Relaxed structures: amorphous As26Sb24Te50

A learned potential made each cell by melting and quenching, and DFT then relaxed it at 0 K.

A cell of the glass, with its volume free (As26Sb24Te50), relaxed in r2SCAN+rVV10:
100
Lattice="14.8794 0 0 0 14.8794 0 0 0 14.8794" pbc="T T T"
Te 11.758 7.075 0.35
Te 7.324 11.817 0.431
Te 7.124 5.126 0.738
As 10.71 9.457 0.688
Te 0.697 1.65 0.848
Sb 1.791 4.455 0.805
As 2.614 9.321 0.924
Te 14.837 11.857 0.895
Sb 5.72 7.541 1.235
Sb 6.27 14.324 1.366
Te 11.774 3.23 1.593
Te 9.39 1.858 1.808
Te 3.388 13.581 1.755
Te 4.762 2.368 2.239
As 12.182 10.344 2.509
Te 11.054 12.717 2.477
Sb 13.311 0.997 2.591
Sb 10.297 6.14 2.664
As 14 7.838 2.694
Te 8.419 8.256 2.723
Te 14.599 5.264 2.944
Sb 8.47 11.536 3.071
Sb 1.725 11.55 3.084
Sb 2.285 0.898 3.266
Te 5.302 10.347 3.336
Te 4.409 6.462 3.503
Te 7.524 14.051 4.078
Te 0.307 13.723 4.241
As 12.161 7.318 4.321
As 10.986 9.506 4.513
Te 14.481 2.46 4.742
Te 0.617 8.742 4.748
Te 7.782 4.812 4.829
As 4.843 8.498 5.143
Sb 4.876 12.703 5.071
Te 11.327 0.218 5.25
As 7.079 2.386 5.411
Sb 1.399 6.13 5.551
As 7.192 7.934 5.761
Te 4.607 3.057 6.028
Te 12.701 10.9 6.042
Te 3.507 0.518 6.106
Sb 10.37 3.531 6.309
Te 2.456 11.848 6.618
Sb 10.599 12.717 6.698
Te 7.919 10.277 6.773
Sb 13.588 0.681 6.946
Te 13.83 5.724 6.926
As 6.07 12.028 7.43
As 8.153 2.756 7.627
Te 6.256 6.086 7.595
Te 10.505 6.144 7.564
Te 1.506 2.98 7.83
Te 2.246 7.645 8.007
As 4.229 10.449 7.978
Te 8.488 0.199 8.266
Sb 14.151 8.82 8.435
Te 12.088 2.549 8.487
As 12.114 13.72 8.669
Te 4.385 0.036 9.105
As 14.736 4.587 9.144
Te 0.131 11.429 9.265
As 8.735 5.634 9.43
Te 11.333 9.179 9.381
Sb 3.703 2.74 9.68
As 10.582 0.369 9.886
As 1.619 6.09 10.009
Sb 8.08 8.268 9.951
Te 5.46 7.313 10.086
Te 0.18 0.264 10.246
As 3.633 11.504 10.156
Sb 12.478 11.943 10.642
Te 10.949 5.038 11.035
Te 14.65 7.687 11.05
Sb 6.55 14.635 11.118
Te 6.052 11.344 11.235
Te 7.024 2.627 11.324
As 2.89 9.436 11.34
Te 9.507 13.058 11.385
Sb 2.21 1.634 11.934
Sb 11.597 7.963 11.955
Te 14.589 2.943 12.092
Sb 14.17 13.584 12.411
As 9.403 2.11 12.469
Te 8.675 8.238 12.786
As 4.9 9.481 12.827
As 1.713 11.05 12.833
Sb 7.542 5.581 12.861
Te 3.664 4.014 13.229
As 9.918 4.398 13.361
Te 4.79 14.619 13.436
Te 12.106 10.549 13.513
Te 12.364 0.484 13.669
Te 14.791 5.268 13.71
Sb 10.331 13.398 14.116
Sb 5.637 2.371 14.377
As 3.71 11.052 14.367
As 8.654 0.727 14.454
Te 3.229 7.125 14.48
As 0.493 9.625 14.487

A cell of the glass, with its volume free (As26Sb24Te50), relaxed in r2SCAN+rVV10:
100
Lattice="14.9486 0 0 0 14.9486 0 0 0 14.9486" pbc="T T T"
Te 10.282 11.737 0.187
Sb 1.713 11.421 0.574
As 6.213 12.283 0.572
As 7.931 10.507 0.719
As 9.16 14.068 0.796
Sb 12.909 14.138 1.089
Te 7.801 6.826 1.211
Sb 4.833 9.04 1.282
Te 14.73 1.368 1.374
Te 3.753 0.12 1.971
Sb 8.052 2.284 1.974
Te 14.272 5.099 1.975
Te 5.563 3.667 2.177
Te 2.558 7.664 2.224
Te 10.877 8.165 2.399
Sb 13.684 8.154 2.551
Te 14.034 11.094 2.57
Te 9.801 4.361 2.686
Sb 11.105 11.014 3.083
Sb 6.108 13.285 3.065
As 6.685 7.844 3.373
Te 4.192 11.188 3.524
Sb 1.425 14.006 3.509
As 11.471 2.525 3.559
Te 11.651 14.061 3.607
Sb 2.151 3.112 3.828
As 0.109 1.306 3.981
Sb 4.901 6.043 4.324
Te 8.471 11.928 4.389
Te 7.954 1.071 4.537
Sb 8.783 6.749 4.916
Te 4.19 1.493 5.034
Te 12.953 4.049 5.066
Sb 13.967 12.601 5.221
Te 13.655 8.09 5.445
Sb 6.394 10.165 5.355
As 10.364 1.423 5.514
Te 12.056 10.305 5.919
Te 6.907 4.845 5.964
Te 2.719 14.001 6.012
Te 1.623 4.693 6.09
As 11.02 5.169 6.436
Te 4.135 8.071 6.372
Te 1.322 11.321 6.524
Te 8.473 8.697 7.054
As 9.827 3.161 7.213
Te 5.778 12.362 7.272
Sb 3.839 3.434 7.567
Te 13.113 14.396 7.566
As 9.17 13.822 7.842
As 13.564 3.319 8.167
Sb 6.19 7.242 8.165
Te 6.702 1.782 8.26
As 12.556 5.605 8.341
Sb 14.182 9.696 8.453
As 11.321 12.68 8.456
As 2.342 1.504 8.669
Sb 3.536 10.432 8.755
As 7.89 11.831 8.754
As 11.367 2.412 9.002
Sb 0.683 13.382 9.167
Sb 4.52 14.911 9.341
Te 1.491 8.345 9.504
Te 8.782 5.498 9.552
Te 3.776 5.062 10.02
As 11.189 4.622 10.207
Te 12.194 8.535 10.248
Te 5.713 9.244 10.189
As 8.944 14.738 10.167
As 13.995 11.584 10.311
Sb 6.65 3.265 10.636
Te 14.48 3.924 10.649
As 7.01 13.202 10.648
Te 3.09 12.474 10.739
Te 11.114 13.369 10.971
Sb 2.401 2.644 11.086
As 0.574 10.279 11.743
Te 0.668 14.921 11.733
Te 9.012 2.127 11.849
Te 4.874 1.152 11.933
Te 13.45 1.673 11.9
As 14.148 8.152 11.962
Sb 7.365 6.42 12.058
Te 9.104 8.659 12.358
As 8.286 12.294 12.575
Te 3.1 7.446 12.742
As 7.161 10.17 13.324
Te 8.613 4.367 13.676
Te 3.545 10.049 13.672
Te 14.483 11.709 13.787
Te 11.354 6.463 13.921
As 7.29 13.988 14.117
Te 12.878 8.839 14.193
Te 2.34 3.995 14.439
Sb 5.187 4.223 14.374
Te 13.143 4.421 14.454
As 5.745 6.906 14.482
Te 10.921 0.739 14.649
Te 2.963 13.787 14.55
Sb 1.194 6.52 14.876

A cell of the glass, with its volume free (As26Sb24Te50), relaxed in r2SCAN+rVV10:
100
Lattice="14.8245 0 0 0 14.8245 0 0 0 14.8245" pbc="T T T"
Te 11.207 8.523 0.097
Sb 10.314 4.866 0.158
Te 7.225 4.474 0.388
Te 0.876 0.077 0.489
Sb 1.933 5.396 0.715
Te 10.662 13.082 1.074
As 6.611 12.604 1.329
As 10.261 2.464 1.423
Te 7.97 8.289 1.387
As 5.294 10.434 1.406
Te 2.76 11.257 1.489
Te 3.615 14.693 1.479
Sb 6.894 1.869 1.609
As 4.252 2.437 1.794
As 0.044 8.328 1.76
As 12.614 2.055 1.995
Te 4.103 6.743 1.968
Te 13.868 10.725 1.993
As 8.778 11.526 2.048
As 7.629 5.978 2.553
As 10.047 5.729 2.844
Te 1.035 3.994 2.956
Sb 11.482 9.474 3.268
Sb 12.107 14.561 3.417
Te 13.337 7.311 3.648
Sb 2.731 8.712 3.553
As 9.854 3.431 3.749
Te 6.11 13.702 3.689
As 12.331 3.561 4.008
Te 5.342 9.817 3.986
As 9.633 0.16 4.324
Sb 3.455 4.67 4.437
Te 6.258 2.514 4.589
Sb 8.589 12.532 4.566
As 2.774 12.499 4.841
Te 0.878 14.364 4.795
As 3.19 0.924 5.142
Te 8.966 8.63 5.069
Te 11.972 11.309 5.378
Te 6.549 5.086 5.597
Te 12.979 1.607 5.663
Te 2.044 6.766 5.769
Te 1.359 10.627 5.995
Te 10.826 6.087 6.446
Te 2.971 2.949 6.761
Sb 10.494 0.133 6.876
As 10.272 9.91 6.895
Te 3.885 13.881 6.887
Te 5.816 8.25 7.014
As 6.578 10.834 7.162
Te 14.566 4.476 7.394
Te 9.418 2.68 7.493
Te 13.983 8.389 7.822
Te 7.965 13.609 7.816
As 6.909 2.063 7.94
As 5.972 4.33 8.069
As 12.018 4.277 8.092
As 3.068 6.034 8.303
As 11.485 7.879 8.251
Sb 0.917 12.485 8.281
As 8.667 11.139 8.506
As 3.668 8.419 8.553
Te 12.925 11.84 8.932
Sb 0.429 1.805 8.971
Te 4.88 11.354 9.185
As 7.995 5.178 9.309
Sb 0.587 6.098 9.537
Te 12.467 1.498 9.685
Te 7.675 7.667 9.983
Te 4.515 0.934 10.223
Te 1.659 10.506 10.191
Te 11.858 5.626 10.324
As 7.007 1.828 10.4
Sb 13.681 9.737 10.732
Sb 6.036 13.428 10.763
Te 1.248 14.352 10.831
Sb 4.901 8.19 11.009
Te 10.548 9.525 10.986
Te 1.128 3.472 11.108
Te 4.183 5.45 11.094
Sb 13.128 13.842 11.391
Sb 6.835 4.29 11.528
Te 9.98 13.543 11.493
Sb 12.898 3.222 12.048
Te 9.955 3.059 12.305
As 10.289 7.461 12.668
Te 2.437 8.344 13.029
Te 7.452 10.577 13.062
Te 4.486 12.597 13.135
Te 13.512 11.48 13.15
Sb 7.665 7.796 13.326
Sb 1.983 11.066 13.34
Sb 10.422 11.321 13.285
Sb 2.96 0.351 13.409
Te 6.846 0.769 13.694
Sb 9.704 0.615 13.777
Te 13.136 0.668 13.812
Sb 13.789 7.661 14.091
Te 3.658 3.452 14.265
Te 13.313 4.906 14.723

A cell of the glass, with its volume free (As26Sb24Te50), relaxed in r2SCAN+rVV10:
100
Lattice="14.8206 0 0 0 14.8206 0 0 0 14.8206" pbc="T T T"
Te 4.621 0.305 0.009
Te 0.69 2.463 0.14
Te 0.053 8.801 0.067
Te 7.388 0.422 0.5
As 5.263 6.174 0.672
As 7.53 12.626 0.866
Te 9.771 9.479 1.03
Te 5.876 9.62 1.044
Te 3.578 11.327 1.169
Te 0.96 13.26 1.242
As 3.517 4.509 1.272
As 9.939 12.777 1.41
As 12.529 0.258 1.664
Te 7.298 3.525 1.709
Sb 9.791 5.108 1.745
Sb 13.314 2.793 1.961
As 1.428 5.534 2.056
Te 9.973 0.559 2.168
Te 12.437 6.739 2.235
Sb 2.317 0.57 2.462
As 2.001 7.857 2.704
Sb 6.827 12.329 3.524
Sb 4.724 4.715 3.701
Te 8.347 7.007 3.694
Sb 10.6 8.793 3.742
Te 13.879 10.032 3.757
Te 4.252 7.541 4.022
Te 10.813 3.466 4.13
Sb 13.147 14.052 4.06
Te 3.56 13.421 4.195
As 0.183 7.716 4.449
Te 7.39 0.133 4.525
Te 0.258 1.2 4.497
Sb 13.182 5.158 4.499
Te 9.347 11.444 4.551
As 2.667 10.093 5.248
Te 2.437 4.056 5.353
Sb 4.73 0.76 5.64
Sb 0.475 11.624 5.597
Te 7.001 3.52 5.809
Te 11.048 0.273 5.854
Te 6.586 9.506 5.93
Sb 9.232 5.283 6.037
As 1.491 8.294 6.463
Te 12.267 6.848 6.558
As 3.711 5.42 7.199
Sb 3.781 11.333 7.327
As 11.392 12.823 7.311
Te 14.434 2.951 7.388
As 14.701 9.847 7.544
Te 6.349 14.216 7.482
Te 7.108 6.43 7.831
Sb 8.067 11.059 7.772
Te 2.454 0.031 7.947
As 4.922 9.019 7.964
Te 10.092 9.144 8.186
Te 13.761 13.463 8.248
Sb 12.336 1.306 8.416
As 4.525 3.389 8.394
Te 8.569 1.805 8.461
Te 10.578 3.804 8.523
Sb 13.605 5.269 8.914
Te 1.854 5.827 9.146
Te 1.672 10.841 9.19
As 6.5 4.321 9.615
Te 4.36 13.725 9.638
As 6.35 10.015 9.686
As 10.928 13.397 9.713
Sb 1.164 1.669 9.93
Sb 7.903 7.831 10.148
Sb 11.841 10.741 10.103
As 2.973 3.699 10.314
Te 8.382 13.248 10.575
Te 13.101 7.761 10.884
Te 5.578 6.186 11.244
Sb 8.699 1.182 11.284
Te 5.906 1.924 11.277
Te 12.718 1.499 11.509
Te 14.067 3.9 11.647
Te 9.676 5.007 11.605
Te 2.146 0.038 12.136
Sb 0.535 8.961 12.089
Te 9.948 10.016 12.098
Te 14.035 11.676 12.217
As 4.329 8.962 12.477
Te 5.723 12.276 12.683
Te 2.102 6.101 12.952
Sb 11.977 5.606 13.154
Sb 3.103 11.293 13.202
As 6.505 9.837 13.301
Sb 4.414 2.828 13.56
Sb 14.613 0.056 13.724
Te 10.868 13.154 13.769
Te 9.142 6.624 13.911
As 11.665 9.242 13.962
As 6.513 4.47 14.173
As 3.604 7.744 14.491
As 12.727 11.466 14.484
Te 11.293 3.211 14.711
As 0.179 6.144 14.771

A cell of the glass, with its volume free (As26Sb24Te50), relaxed in r2SCAN+rVV10:
100
Lattice="14.9404 0 0 0 14.9404 0 0 0 14.9404" pbc="T T T"
Sb 12.617 5.388 0.192
As 14.872 12.324 0.16
As 1.576 5.762 0.287
As 7.367 1.203 0.792
As 10.172 3.45 0.803
As 3.194 3.108 0.94
Te 12.21 9.492 0.852
As 9.683 10.131 0.887
Te 5.397 6.284 1.125
Te 0.493 3.552 1.167
Sb 0.854 14.394 1.622
As 0.912 10.732 1.849
As 7.92 3.312 1.956
Te 11.572 7.112 2.221
Te 11.623 1.788 2.331
Sb 3.083 7.411 2.34
Sb 5.486 0.163 2.385
As 6.998 9.086 2.607
As 9.812 11.832 2.676
Te 2.638 12.406 2.873
Te 13.382 13.681 3.011
Te 7.249 11.673 3.224
Te 4.338 2.631 3.294
As 13.978 11.102 3.468
Te 4.783 9.117 4.034
Sb 9.044 2.415 4.225
Te 7.778 14.833 4.184
Sb 13.246 3.342 4.299
Te 14.458 7.793 4.25
Te 0.963 1.511 4.371
Te 8.586 7.911 4.383
Te 2.968 5.517 4.48
As 10.768 10.484 4.542
Sb 5.83 6.205 4.739
Te 11.104 5.229 5.07
As 0.417 11.669 5.458
As 11.585 12.64 5.494
Te 6.681 3.462 5.745
Sb 1.503 9.187 5.739
Sb 14.284 14.742 5.868
Sb 8.575 10.404 6.11
Te 4.12 0.344 6.243
Te 12.07 1.588 6.16
Sb 12.897 6.942 6.474
Sb 2.454 2.621 7.018
Te 14.797 4.806 7.094
Te 13.255 11.279 7.051
Te 9.706 13.165 7.218
Te 5.857 7.108 7.377
Te 5.604 12.135 7.441
Sb 6.655 14.75 7.556
As 8.212 6.03 7.817
Sb 2.884 13.297 7.977
Te 0.366 8.953 8.33
Te 0.85 0.746 8.424
As 7.077 3.917 8.425
Te 9.947 9.164 8.379
Sb 2.27 6.205 8.74
Sb 13.304 3.209 9.016
Te 9.151 2.428 9.159
As 11.467 5.19 9.202
Te 3.52 3.728 9.476
Sb 10.733 11.606 9.733
Sb 2.422 10.345 9.835
Te 5.732 0.661 10.149
Te 8.146 7.013 10.304
Te 12.801 7.192 10.276
Sb 6.696 10.812 10.292
Te 3.978 8.082 10.358
As 3.692 14.05 10.443
Te 14.65 13.072 10.453
Te 8.432 13 10.661
Te 11.646 0.543 10.958
As 10.139 4.17 11.051
Te 6.41 4.992 11.193
Sb 0.591 6.399 11.152
Te 14.751 3.737 11.402
As 4.52 11.939 11.418
Sb 0.437 10.734 11.906
Sb 1.236 14.741 12.303
Te 11.226 10.497 12.442
As 11.616 2.687 12.477
Te 7.172 9.412 12.9
As 12.519 13.82 12.939
Te 2.786 4.995 12.962
Te 10.968 6.493 13.026
As 7.97 3.884 13.141
Sb 4.789 7.117 13.301
As 1.842 12.335 13.528
Te 5.48 13.075 13.601
As 9.647 1.948 13.801
As 9.411 11.715 13.851
Te 5.814 2.497 14.002
Te 14.032 0.679 14.128
Te 3.06 9.261 14.244
Te 8.592 6.08 14.473
Te 14.572 7.346 14.481
Te 3.357 0.705 14.833
Te 10.701 13.944 14.832
Sb 5.526 10.587 14.894
